Relaxed structures from a DFT study of an O vacancy near the interface of orthorhombic Hf0.5Zr0.5O2(100) on amorphous SiO2

They can include metastable forms and reference structures, such as a clean host or a free molecule. Learned potentials proposed many of the starting structures, and made any amorphous part.

A periodic cell (Hf50O347Si74Zr50, charge -1, net moment 1 μB), relaxed in HSE06:
521
Lattice="11.3553 11.343 0 -11.2586 11.343 0 0 0 25.8547" pbc="T T T"
O -1.618 7.954 0.021
O -1.558 19.307 0.023
O 2.892 5.982 0.147
O -0.097 10.225 0.057
O -0.055 21.572 0.064
O 4.976 7.622 0.213
O -4.515 12.399 0.179
O 6.781 12.386 0.214
O 2.939 17.321 0.166
O 0.36 6.766 0.305
O -6.344 7.62 0.25
O -4.034 8.833 0.261
O 7.282 8.839 0.256
O -1.94 13.222 0.295
O 9.351 13.214 0.296
O 0.408 18.107 0.327
O -8.856 10.904 0.387
O 2.46 10.891 0.399
O 4.924 15.432 0.435
O -6.346 15.472 0.401
Zr -2.204 4.106 0.974
Hf 1.097 4.963 0.979
Hf 3.573 9.248 1.028
Zr -8.858 13.156 0.973
Zr 2.461 13.164 0.981
Zr -2.128 15.452 0.977
Hf 1.151 16.298 0.984
Hf -7.744 9.278 1.074
Zr -0.019 8.566 1.211
Zr 0.038 19.914 1.223
Zr 4.648 5.828 1.305
Zr -4.478 10.679 1.287
Zr 6.815 10.669 1.325
Zr 4.692 17.142 1.322
Hf -3.088 7.372 1.408
Hf -5.347 14.118 1.368
Hf 5.935 14.087 1.416
Hf -3.027 18.728 1.404
Hf -0.794 11.935 1.452
Hf 10.498 11.93 1.453
O 8.784 10.743 1.773
O -2.53 10.752 1.751
O 4.263 12.924 1.828
O -7.024 12.959 1.79
O -0.401 3.689 1.851
O -4.719 6.175 1.873
O 1.865 8.441 1.865
O -0.34 15.046 1.876
O -4.668 17.549 1.881
O 1.912 19.792 1.897
O -5.995 10.087 2.412
O 5.273 10.056 2.394
O -3.573 14.66 2.438
O 0.92 1.073 2.466
O 2.005 3.38 2.457
O 0.98 12.418 2.465
O 7.726 14.644 2.453
O 2.064 14.738 2.455
O -2.427 5.593 2.598
O 3.167 5.555 2.631
O -1.418 7.914 2.565
O 4.159 7.86 2.622
O -2.373 16.943 2.595
O -1.362 19.261 2.571
O -7.154 7.911 2.675
O -0.304 10.209 2.68
O -4.794 12.368 2.748
O 3.239 16.916 2.675
O -0.234 21.558 2.704
O 6.501 12.335 2.795
O 0.689 6.137 2.917
O 7.479 8.711 2.939
O 0.753 17.499 2.938
O -3.835 8.681 2.951
O -8.295 10.746 3.036
O -5.973 15.399 2.993
O 5.331 15.391 3.015
O -1.523 1.617 3.117
O 2.987 10.688 3.126
O -1.459 12.953 3.121
Zr 0.244 2.837 3.627
Zr 2.421 7.307 3.598
Zr -6.669 11.851 3.622
Zr 2.473 18.659 3.633
Zr -4.261 5.106 3.667
Zr -2.064 9.685 3.726
Zr 9.265 9.687 3.737
Zr 4.572 11.814 3.714
Zr 0.341 14.166 3.66
Zr -4.198 16.45 3.657
Hf 5.648 8.561 3.934
Hf 3.423 4.071 4.02
Hf -1.004 6.303 4.031
Hf -5.658 8.593 3.973
Hf 1.217 10.819 3.991
Hf -10.052 10.872 3.994
Hf -3.307 13.149 4.022
Hf 7.983 13.138 4.039
Hf -0.945 17.626 4.032
Hf 3.453 15.416 4.072
O -0.953 4.246 4.53
O 5.83 6.524 4.473
O -5.459 6.551 4.477
O 1.199 8.743 4.455
O -3.232 11.102 4.519
O -7.741 13.338 4.472
O 3.555 13.361 4.481
O -0.913 15.579 4.527
O 1.312 20.134 4.513
O 8.118 11.097 4.554
O 0.514 1.275 5.031
O -6.241 10.35 5.034
O 5.112 10.271 5.014
O 0.633 12.555 5.034
O 2.754 5.809 5.103
O -1.737 8.088 5.055
O -3.96 14.898 5.055
O 7.359 14.896 5.067
O 2.807 17.164 5.14
O -1.677 19.426 5.057
O 1.682 3.546 5.238
O -2.83 5.822 5.228
O 3.919 8.077 5.211
O -0.664 10.382 5.247
O 1.717 14.877 5.241
O -2.787 17.166 5.224
O -7.349 8.084 5.278
O -5.061 12.643 5.349
O -0.533 21.71 5.286
O 6.243 12.623 5.394
O 6.99 8.809 5.645
O 0.189 6.534 5.716
O -4.326 8.838 5.665
O -8.82 11.101 5.715
O -2.061 13.377 5.739
O -6.57 15.618 5.708
O 4.781 15.648 5.708
O 0.245 17.869 5.72
O 9.237 13.379 5.76
Zr -2.189 4.087 6.3
Zr 4.565 6.368 6.27
Zr 0.099 8.678 6.258
Zr -4.45 10.896 6.288
Zr 6.856 10.863 6.301
Zr 2.46 12.844 6.286
Zr -8.949 13.146 6.289
Zr -2.15 15.427 6.3
Zr 4.634 17.696 6.295
Zr 0.133 19.955 6.279
Hf 3.601 9.739 6.516
Hf -3.167 7.443 6.589
Hf -7.651 9.691 6.62
Hf -0.879 11.987 6.608
Hf 10.417 11.978 6.612
Hf -3.135 18.772 6.589
Hf 1.361 5.148 6.651
Hf -5.405 14.236 6.662
Hf 5.926 14.258 6.683
Hf 1.424 16.431 6.667
O -4.868 6.279 7.121
O 1.942 8.542 7.106
O -4.843 17.605 7.108
O 1.974 19.943 7.143
O -0.357 3.999 7.177
O -2.636 10.872 7.182
O 8.679 10.868 7.188
O -7.128 13.112 7.195
O -0.344 15.366 7.189
O 4.215 13.267 7.277
O 0.826 1.147 7.592
O -1.402 7.992 7.638
O 5.354 10.292 7.636
O 0.83 12.546 7.617
O -1.378 19.322 7.643
O 3.15 5.682 7.677
O -5.9 10.258 7.656
O -3.642 14.803 7.712
O 7.695 14.807 7.735
O 3.206 17.027 7.692
O -2.52 5.719 7.841
O 4.269 8.03 7.834
O -0.279 10.251 7.818
O -0.225 21.573 7.836
O 1.989 3.412 7.942
O -7.037 8.008 7.883
O -2.496 17.058 7.851
O -4.744 12.53 7.99
O 6.585 12.531 8.01
O 2.988 11.049 8.13
O 1.973 14.852 8.056
O 0.765 6.29 8.336
O -3.782 8.603 8.32
O 7.505 8.634 8.295
O 0.805 17.667 8.329
O -1.525 1.781 8.428
O -8.233 10.854 8.372
O -1.509 13.134 8.414
O -6.016 15.33 8.418
O 5.327 15.389 8.437
Zr -4.355 5.263 8.917
Zr 2.506 7.462 8.851
Zr -2.089 9.767 8.876
Zr 9.225 9.764 8.883
Zr 4.801 12.043 8.936
Zr -4.325 16.59 8.907
Zr 2.544 18.788 8.876
Zr 0.181 2.905 8.95
Zr -6.515 12.007 8.964
Zr 0.215 14.262 8.96
Hf -10.082 10.841 9.146
Hf 1.206 10.896 9.117
Hf -1.086 6.453 9.169
Hf -1.042 17.787 9.176
Hf 3.425 4.064 9.344
Hf -5.599 8.734 9.291
Hf 5.687 8.749 9.255
Hf -3.328 13.299 9.347
Hf 3.483 15.408 9.343
Hf 7.994 13.307 9.359
O 1.243 8.835 9.62
O -5.586 6.655 9.699
O 5.704 6.654 9.668
O 1.274 20.139 9.665
O -0.978 4.388 9.832
O -0.937 15.745 9.845
O -3.003 11.311 9.979
O 8.321 11.314 9.987
O -7.711 13.342 10.001
O 3.599 13.349 10.012
O 0.658 1.24 10.096
O 0.672 12.599 10.122
O 2.74 5.857 10.24
O -1.692 8.192 10.223
O -6.129 10.499 10.247
O 5.134 10.508 10.219
O -1.655 19.529 10.225
O -0.585 10.42 10.343
O 2.787 17.195 10.258
O -2.873 6.01 10.404
O -3.952 15.083 10.408
O 7.365 15.087 10.42
O -2.849 17.351 10.399
O -0.535 21.749 10.368
O 3.895 8.24 10.521
O 1.614 3.571 10.629
O -7.407 8.232 10.562
O -5.06 12.83 10.64
O 6.253 12.834 10.633
O 1.667 14.907 10.695
O -4.269 8.998 10.941
O 7.017 9.005 10.918
O 0.034 6.602 10.992
O 2.305 10.896 11.046
O -6.587 15.69 11.041
O 0.065 17.933 11.012
O -2.134 2.249 11.149
O -9.026 10.875 11.121
O -2.093 13.597 11.139
O 4.724 15.691 11.066
Zr 4.459 6.446 11.423
Zr 0.139 8.71 11.412
Zr 0.179 20.037 11.444
Zr -2.256 4.315 11.494
Zr -9.079 12.92 11.51
Zr 2.224 12.943 11.513
Zr -2.217 15.661 11.493
Zr 4.512 17.779 11.451
Zr -4.559 11.002 11.683
Zr 6.735 11.002 11.666
Hf -1.271 11.796 11.654
Hf 10.018 11.78 11.665
Hf 1.236 5.298 11.836
Hf -3.063 7.598 11.829
Hf -3.031 18.944 11.816
Hf 1.279 16.637 11.861
O 6.385 6.425 12.138
Hf -5.354 14.425 12.101
Hf 5.956 14.429 12.111
O -4.911 6.423 12.157
O 1.827 8.301 12.259
Hf -7.953 9.531 12.313
Hf 3.361 9.557 12.268
O 1.862 19.625 12.302
O -0.438 4.029 12.518
O -0.406 15.371 12.537
O 0.269 1.515 12.589
O -2.844 11.17 12.595
O 8.437 11.164 12.598
O 0.314 12.86 12.611
O 3.009 5.853 12.812
O 3.052 17.198 12.836
O -1.4 8.22 12.865
O -0.335 10.365 12.923
O -1.374 19.566 12.875
O -0.309 21.714 12.95
O -2.519 5.845 12.993
O -7.798 12.37 12.973
O 3.495 12.351 12.97
O -2.486 17.197 12.985
O 4.616 7.789 13.149
O -6.142 10.432 13.081
O 5.167 10.431 13.065
O 6.115 12.648 13.132
O -5.18 12.65 13.14
O -6.68 7.778 13.187
O -3.815 15.203 13.223
O 7.5 15.197 13.233
O 1.889 3.304 13.272
O 1.926 14.648 13.309
Si 0.278 2.896 13.402
Si 0.315 14.242 13.424
Si 6.103 7.292 13.546
O -4.005 8.332 13.525
O 7.283 8.34 13.508
Si -5.187 7.286 13.567
O -6.732 14.794 13.566
O 4.569 14.783 13.578
O 0.808 5.893 13.756
Si -6.473 11.886 13.779
Si 4.827 11.88 13.773
O 0.851 17.222 13.785
Si -0.957 9.312 14.002
Si -0.933 20.655 14.017
Si -3.489 5.198 14.143
O 2.721 9.898 14.146
Si -3.456 16.55 14.133
O -8.597 9.891 14.185
Si 2.284 6.16 14.301
Si 2.326 17.499 14.327
Si 3.161 3.54 14.376
Si 3.208 14.883 14.397
O -4.806 6.073 14.616
O -4.777 17.424 14.598
O 0.322 8.763 14.801
O 0.347 20.105 14.819
O -0.279 2.685 14.855
O -0.252 14.028 14.873
O -2.083 9.614 15.127
O 9.194 9.616 15.134
O 2.893 4.924 15.157
O 2.547 7.478 15.171
Si 1.894 8.966 15.15
O 2.951 16.268 15.18
O 2.573 18.817 15.202
Si 1.917 20.304 15.18
O -6.508 12.039 15.408
O 4.799 12.029 15.402
O -2.616 5.01 15.487
O -8.399 13.732 15.479
O 2.916 13.731 15.501
O -2.585 16.365 15.479
O -10.908 11.648 15.987
O 0.403 11.652 15.991
Si -0.249 1.781 16.19
Si -0.215 13.118 16.203
Si -7.166 13.193 16.366
Si 4.157 13.184 16.37
O -1.778 7.364 16.457
O -6.205 14.505 16.541
O 5.128 14.489 16.545
O -1.744 18.714 16.461
Si -2.071 8.955 16.622
O -1.762 12.917 16.621
O 9.559 12.938 16.608
Si -2.051 20.301 16.628
Si -1.899 5.78 16.728
O 1.811 9.577 16.671
Si -1.865 17.128 16.723
O 1.824 20.914 16.702
O -0.505 5.024 17.057
Si 0.571 10.501 17.143
O -0.475 16.364 17.056
Si 0.586 21.85 17.153
O 0.547 2.649 17.296
O 0.572 13.987 17.314
O -3.774 14.417 17.339
O -3.493 9.155 17.431
O 7.784 9.155 17.432
O -0.828 9.684 17.385
O 7.553 14.409 17.365
O -0.817 21.04 17.394
Si -5.234 14.927 17.759
Si 6.089 14.918 17.769
O 3.729 12.743 17.876
O -7.596 12.754 17.873
Si -2.571 13.516 17.878
Si 8.766 13.513 17.886
Si -0.211 3.821 18.115
O -2.679 5.573 18.112
Si -0.19 15.165 18.121
O -2.649 16.922 18.104
O -5.183 16.503 18.152
O 6.141 16.496 18.157
O -10.476 11.342 18.514
O 0.891 11.315 18.509
O -1.549 3.102 18.715
O -3.186 12.296 18.722
O 8.179 12.278 18.725
O -1.535 14.45 18.711
Si -4.212 8.913 18.894
Si 7.074 8.916 18.898
Si -3.973 5.806 19.01
Si -3.94 17.154 19.005
O -5.718 14.095 19.053
O 5.6 14.089 19.063
O -5.825 9.053 19.189
O 5.462 9.059 19.191
O 0.688 4.329 19.327
O -3.985 7.378 19.295
O 7.303 7.381 19.298
Si -7.022 13.192 19.345
Si 4.296 13.184 19.348
O 0.702 15.674 19.338
O 1.3 6.887 19.695
O 1.353 18.223 19.696
O 7.79 9.95 19.912
O -3.5 9.95 19.908
Si 0.332 10.929 19.976
Si -2.796 11.394 19.998
Si 8.513 11.383 20.021
O 0.647 20.695 20.042
Si 0.376 22.267 19.992
O 0.569 9.353 20.064
O -1.222 11.23 20.071
O -6.571 11.873 20.134
O 4.747 11.865 20.137
O 10.079 11.188 20.165
O -3.853 5.056 20.427
Si 1.177 5.423 20.375
O -8.198 8.697 20.429
O 3.092 8.708 20.436
O -7.973 13.996 20.398
O 3.341 13.987 20.397
O -3.808 16.395 20.415
Si 1.217 16.762 20.381
Si 1.555 8.219 20.582
Si -6.593 8.783 20.616
Si 4.698 8.786 20.619
Si 1.62 19.557 20.575
O 2.64 5.082 20.932
O 2.68 16.409 20.928
O -10.245 11.739 21.157
O 1.032 11.743 21.164
O 5.124 15.677 21.249
O -3.236 12.186 21.308
O 8.039 12.193 21.309
O -6.179 15.669 21.252
O -6.084 7.442 21.369
O 5.215 7.441 21.358
Si 3.61 15.22 21.45
Si 3.562 3.885 21.451
O 0.19 5.509 21.66
O -6.226 9.938 21.694
O 5.069 9.934 21.703
Si -6.569 11.503 21.715
Si 4.73 11.5 21.718
Si -4.668 15.939 21.7
Si 6.634 15.942 21.707
O 0.242 16.86 21.673
O 1.051 7.93 22.096
O 1.111 19.279 22.092
O -4.006 14.582 22.247
O 7.287 14.583 22.259
O -7.985 11.75 22.392
O 3.306 11.75 22.374
Si -4.002 12.989 22.442
O -5.501 12.4 22.528
O 5.784 12.403 22.541
Si 7.283 12.991 22.454
Si -9.559 11.963 22.588
Si 1.735 11.965 22.587
O -4.789 5.755 22.841
Si 0.457 6.603 22.835
O -4.731 17.1 22.829
Si 0.515 17.959 22.841
Si -5.821 7.005 22.91
Si 5.492 7.004 22.896
O 3.34 3.642 23.04
O 3.391 14.977 23.039
O 1.381 2.095 23.173
O 1.424 13.439 23.175
O 4.118 6.645 23.646
O -0.897 6.734 23.696
O 6.198 8.201 23.748
O -10.067 10.888 23.697
O 1.247 10.887 23.702
O 4.161 17.998 23.666
O -0.839 18.091 23.703
O 1.638 6.197 23.838
O -5.123 8.201 23.769
O -3.173 12.737 23.809
O 8.102 12.73 23.824
O 1.688 17.56 23.855
Si 2.486 2.822 24.156
Si 2.534 14.161 24.157
Si 2.853 6.911 24.654
Si 2.901 18.266 24.682
O 3.337 13.049 24.987
O -7.967 13.057 24.986
O 2.704 8.443 25.136
O 2.743 19.793 25.176
Si -1.109 6.417 25.289
Si -5.419 8.652 25.275
Si 5.91 8.662 25.253
Si -10.167 11.07 25.285
Si 1.154 11.067 25.291
Si -3.322 13.241 25.31
Si 7.959 13.231 25.328
Si -1.048 17.766 25.295
O 1.858 3.556 25.512
O 1.909 14.902 25.51
O -0.624 4.781 25.559
O 5.226 10.079 25.634
O -0.562 16.124 25.556
O -6.091 10.077 25.651
O -3.806 14.74 25.667
O 7.476 14.73 25.684
O 0.583 1.191 25.798
O -2.662 5.873 25.834
O 0.643 12.53 25.802
O -2.598 17.222 25.841
